Relaxed structures: P6/mmm MgB2(10-11) on Fm-3m YP(100)

6 cells of MgB2(10-11) on 5 of YP(100), with [1-210] along [01-3]; the film is strained by +2.2% and −2.6% in the plane and −0.4% along its normal. The learned potential PET-MAD placed the film on the substrate, for up to three pairs of terminations. DFT then relaxed up to 6 Å on each side of the interface, with the rest of the substrate held and the rest of the film rigid, and the same atoms of each slab alone.

The interface (72 B, 36 Mg, 25 P and 25 Y atoms), relaxed in r2SCAN+rVV10:
158
Lattice="4.009 8.018 0 -8.018 4.009 0 0 0 38.4" pbc="T T F"
P -2.004 2.008 6.961
P -6.013 6.017 6.961
P -2.004 6.017 6.961
P 2.005 6.017 6.961
P -2.004 10.026 6.961
Y -0.001 0.004 7.079
Y -4.01 4.013 7.079
Y -0.001 4.013 7.079
Y -4.01 8.022 7.079
Y -0.001 8.022 7.079
P -0.003 0.002 9.833
Y -2.005 2.006 9.807
P -4.012 4.011 9.833
P -0.003 4.011 9.833
Y -6.014 6.015 9.807
Y -2.005 6.015 9.807
Y 2.004 6.015 9.807
P -4.012 8.02 9.833
P -0.003 8.02 9.833
Y -2.005 10.024 9.807
Y 0 0 12.652
P -2.005 2.005 12.652
Y -4.009 4.009 12.652
Y 0 4.009 12.652
P -6.013 6.014 12.652
P -2.004 6.014 12.652
P 2.004 6.013 12.652
Y -4.009 8.018 12.652
Y 0 8.018 12.652
P -2.004 10.023 12.652
P -4.004 4.007 15.413
Y -2.012 10.018 15.445
Y -1.971 1.989 15.471
P 0.012 4.024 15.513
Y -6.014 6.028 15.494
Y 1.998 6.021 15.451
Y -2.005 6.057 15.458
P 0.009 8.026 15.471
P -4.035 8.054 15.522
P -3.989 12 15.483
Y -3.928 4.036 18.053
Y -7.857 4.022 18.222
Y 0.101 8.108 18.215
P -1.883 1.952 18.31
Y -0.116 4.185 18.29
P -2.107 6.143 18.317
Y -4.031 8.11 18.336
P -5.949 5.943 18.445
P -1.891 9.993 18.552
P 1.933 6.11 18.683
B -2.219 1.578 20.281
B -5.466 4.929 20.3
B -2.844 10.268 20.353
B 0.613 6.782 20.53
Mg 0.428 1.983 20.837
Mg -4.362 2.627 20.843
B -0.591 4.058 20.777
Mg -2.856 5.26 20.807
Mg 1.764 4.549 20.896
Mg 3 7.234 20.93
B -4.084 7.533 20.853
Mg -1.62 7.85 20.871
B -6.63 3.799 21.005
B 0.778 8.401 20.988
B -1.859 3.05 21.126
B -3.776 9.072 21.089
B -0.417 5.647 21.198
B -5.11 6.368 21.197
B -7.494 4.223 22.535
B -0.148 8.868 22.519
B -2.837 3.542 22.564
B -1.455 6.182 22.597
B -6.1 6.864 22.644
B -4.81 9.528 22.611
Mg -1.717 1.32 22.936
Mg -2.376 10.01 22.935
Mg -5.053 4.646 22.957
Mg 0.976 6.654 22.981
Mg -0.353 3.963 23.055
Mg -3.657 7.29 23.08
B -3.992 2.442 23.242
B 0.733 1.75 23.29
B 2.116 4.419 23.333
B -2.595 5.083 23.304
B 3.41 7.123 23.277
B -1.257 7.777 23.289
B -0.23 2.24 24.708
B -4.917 2.907 24.69
B 1.113 4.919 24.711
B -3.563 5.563 24.716
B 2.441 7.583 24.7
B -2.226 8.252 24.699
Mg -2.495 3.363 25.062
Mg -7.169 4.041 25.058
Mg -1.143 6.043 25.072
Mg -5.827 6.707 25.084
Mg 0.182 8.717 25.052
Mg -4.479 9.386 25.072
B -1.399 1.155 25.432
B -0.062 3.828 25.432
B -4.739 4.496 25.432
B 1.274 6.5 25.432
B -3.403 7.168 25.432
B -2.067 9.841 25.432
B -2.372 1.64 26.835
B -1.036 4.313 26.835
B -5.713 4.981 26.835
B 0.301 6.985 26.835
B -4.377 7.654 26.835
B -3.04 10.326 26.835
Mg 0.066 2.095 27.162
Mg -4.611 2.763 27.162
Mg 1.402 4.768 27.162
Mg -3.275 5.436 27.162
Mg 2.739 7.441 27.162
Mg -1.939 8.109 27.162
B -2.202 3.228 27.526
B -6.879 3.896 27.526
B -0.866 5.901 27.526
B -5.543 6.569 27.526
B 0.471 8.573 27.526
B -4.207 9.242 27.526
B 0.167 0.372 28.944
B 1.504 3.045 28.944
B -3.174 3.713 28.944
B 2.84 5.718 28.944
B -1.837 6.386 28.944
B -0.501 9.059 28.944
Mg -2.068 1.492 29.195
Mg -0.731 4.164 29.195
Mg -5.408 4.832 29.195
Mg 0.605 6.837 29.195
Mg -4.072 7.505 29.195
Mg -2.736 10.178 29.195
B 0.405 1.925 29.625
B -4.272 2.593 29.625
B 1.741 4.597 29.625
B -2.936 5.265 29.625
B 3.078 7.27 29.625
B -1.6 7.938 29.625
B -0.587 2.425 31.163
B -5.264 3.093 31.163
B 0.749 5.097 31.163
B -3.928 5.765 31.163
B 2.086 7.77 31.163
B -2.591 8.438 31.163
Mg -2.825 3.542 31.404
Mg -7.502 4.211 31.404
Mg -1.489 6.215 31.404
Mg -6.166 6.883 31.404
Mg -0.152 8.888 31.404
Mg -4.829 9.556 31.404
B -1.676 1.299 31.533
B -0.34 3.972 31.533
B -5.017 4.64 31.533
B 0.997 6.645 31.533
B -3.68 7.313 31.533
B -2.344 9.985 31.533

The strained slab of P6/mmm MgB2(10-11) alone (72 B and 36 Mg atoms), relaxed in r2SCAN+rVV10:
108
Lattice="4.009 8.018 0 -8.018 4.009 0 0 0 24" pbc="T T F"
B -2.138 1.53 6.535
B -0.802 4.202 6.536
B -5.479 4.87 6.536
B 0.534 6.875 6.536
B -4.143 7.543 6.536
B -2.807 10.216 6.536
Mg 0.345 1.958 6.699
Mg -4.332 2.626 6.699
Mg 1.682 4.631 6.699
Mg -2.995 5.299 6.699
Mg 3.018 7.303 6.699
Mg -1.659 7.971 6.699
B -1.884 3.072 6.894
B -6.561 3.741 6.894
B -0.547 5.745 6.894
B -5.224 6.413 6.894
B 0.789 8.418 6.894
B -3.888 9.086 6.894
B -2.873 3.567 8.492
B -7.55 4.235 8.492
B -1.536 6.24 8.492
B -6.213 6.908 8.492
B -0.2 8.912 8.492
B -4.877 9.58 8.492
Mg -1.72 1.32 8.901
Mg -0.384 3.993 8.901
Mg -5.061 4.661 8.901
Mg 0.952 6.666 8.901
Mg -3.725 7.334 8.901
Mg -2.389 10.007 8.901
B 0.726 1.768 9.148
B -3.951 2.436 9.147
B 2.062 4.44 9.148
B -2.615 5.109 9.148
B 3.399 7.113 9.148
B -1.278 7.781 9.148
B -0.267 2.264 10.606
B -4.944 2.932 10.606
B 1.069 4.937 10.606
B -3.608 5.605 10.606
B 2.405 7.609 10.606
B -2.272 8.278 10.607
Mg -2.515 3.388 10.954
Mg -7.192 4.056 10.954
Mg -1.179 6.061 10.954
Mg -5.856 6.729 10.954
Mg 0.158 8.733 10.954
Mg -4.519 9.402 10.954
B -1.421 1.17 11.299
B -0.084 3.843 11.299
B -4.761 4.511 11.299
B 1.252 6.516 11.299
B -3.425 7.184 11.299
B -2.089 9.857 11.299
B -2.394 1.656 12.702
B -1.058 4.328 12.702
B -5.735 4.997 12.702
B 0.279 7.001 12.702
B -4.398 7.669 12.702
B -3.062 10.342 12.702
Mg 0.044 2.111 13.029
Mg -4.633 2.779 13.029
Mg 1.38 4.783 13.029
Mg -3.297 5.452 13.029
Mg 2.717 7.456 13.029
Mg -1.961 8.124 13.029
B -2.224 3.244 13.393
B -6.901 3.912 13.393
B -0.888 5.916 13.393
B -5.565 6.584 13.393
B 0.449 8.589 13.393
B -4.228 9.257 13.393
B 0.145 0.388 14.811
B 1.482 3.061 14.811
B -3.195 3.729 14.811
B 2.818 5.733 14.811
B -1.859 6.401 14.811
B -0.523 9.074 14.811
Mg -2.09 1.507 15.062
Mg -0.753 4.18 15.062
Mg -5.43 4.848 15.062
Mg 0.583 6.852 15.062
Mg -4.094 7.521 15.062
Mg -2.758 10.193 15.062
B 0.383 1.94 15.492
B -4.294 2.608 15.492
B 1.719 4.613 15.492
B -2.958 5.281 15.492
B 3.056 7.285 15.492
B -1.622 7.954 15.492
B -0.609 2.44 17.03
B -5.286 3.108 17.03
B 0.728 5.113 17.03
B -3.95 5.781 17.03
B 2.064 7.785 17.03
B -2.613 8.454 17.03
Mg -2.847 3.558 17.271
Mg -7.524 4.226 17.271
Mg -1.51 6.231 17.271
Mg -6.188 6.899 17.271
Mg -0.174 8.903 17.271
Mg -4.851 9.571 17.271
B -1.698 1.315 17.4
B -0.362 3.987 17.4
B -5.039 4.656 17.4
B 0.975 6.66 17.4
B -3.702 7.328 17.4
B -2.366 10.001 17.4
